SrCaAg4Ge2S8 (P222)

SrCaAg4Ge2S8 was modelled from SrAg2GeS4 (I222; itself a constructed crystal) by replacing 50% of the Sr by Ca in an ordered pattern.

VASP relaxed the cell in HSE06, with PBE PAW potentials (S, Ca_sv, Ge_d, Sr_sv, Ag), a 500 eV cutoff, Gaussian smearing of 0.02 eV, 25% exact exchange screened at 0.2 1/Å, and energies, forces and stresses corrected to twice the k-points along each axis by r2SCAN's change. That geometry also served for G0W0@HSE06 (VASP).

Computing times, on virtual CPUs of a shared Intel Xeon server
Method | k-points | One run
HSE06 (VASP) | 2×2×2 | not given
r2SCAN (VASP) | 4×4×3 | not given
MS2 (GPAW) | 4×4×3 | 14 min on 8 CPUs
HSEsol (VASP) | 2×2×2 | not given
G0W0@HSE06 (VASP) | 2×2×1 | not given
evGW0@r2SCAN (VASP) | 2×2×1 | not given
One run is the wall time to compute the 16-atom cell from scratch, at fixed geometry with those k-points, plus any analysis of its bands, orbitals and charges, which differs between methods. Semilocal runs correct the energies, forces and stresses of HSE06 (VASP) for a coarse k-mesh, and a single run's time leaves them out.

The G0W0@HSE06 gap is rough, as its basis and k-mesh aren't fully converged. The formation energy's elemental references include the S8 molecule. Optical values are for the mean permittivity over polarisations, from direct transitions, broadened by 0.1 eV or more, and lack excitons, local fields and phonons. They have a k-mesh of their own, which can leave them a few per cent off. For G0W0@HSE06 they come from the transitions of r2SCAN, all moved by the difference between the direct gaps, which can jump by a few tenths of an eV where that gap changes its k-point or its bands. For HSE06 they come from its own bands, often on a coarser mesh. The onset of absorption is not the band gap. In tests on known crystals, it was typically 23% too low in PBEsol and 8% too low in r2SCAN, but 9% too high with the hybrid HSE06. The HSE06 k-mesh is coarse, which can put its gap about 0.1 eV off.

Property | HSE06 | G0W0@HSE06
Band gap (eV) | 1.35 | 1.53
Formation energy (eV/atom) | −0.806 | n/a
Volume per atom (Å³) | 22.42 | n/a
Onset of strong absorption (10 per μm), in eV | 3.57 | 3.48

In HSE06 the gap is direct in this ordered cell; the valence edge is mainly S p and Ag d; the conduction edge is mainly Ag s and S s. The self-consistent evGW0@r2SCAN in the program VASP gives a band gap of 1.39 eV. LDA in the program GPAW disagrees on the band gap, giving 0.10 eV. PBEsol in the program VASP disagrees on the band gap, giving 0.21 eV.

At 0 K, the machine-learned potential PET-OMat-S finds it unstable, with imaginary vibration at the zone centre (down to 32i cm⁻¹). Its HSE06 energy of mixing from SrAg2GeS4 and CaAg2GeS4 in the I222 structure is +4 meV/atom.

{"space_group": "P222 (No. 16)", "abc_angstrom": [6.82, 7.068, 7.441], "angles": [90, 90, 90], "sites": [["S", "4u", 0.1895, 0.6836, 0.1671], ["S", "4u", 0.3151, 0.1779, 0.3235], ["Ge", "1c", 0, 0.5, 0], ["Ge", "1f", 0.5, 0, 0.5], ["Ca", "1b", 0.5, 0, 0], ["Sr", "1g", 0, 0.5, 0.5], ["Ag", "2q", 0, 0, 0.2876], ["Ag", "2t", 0.5, 0.5, 0.209]]}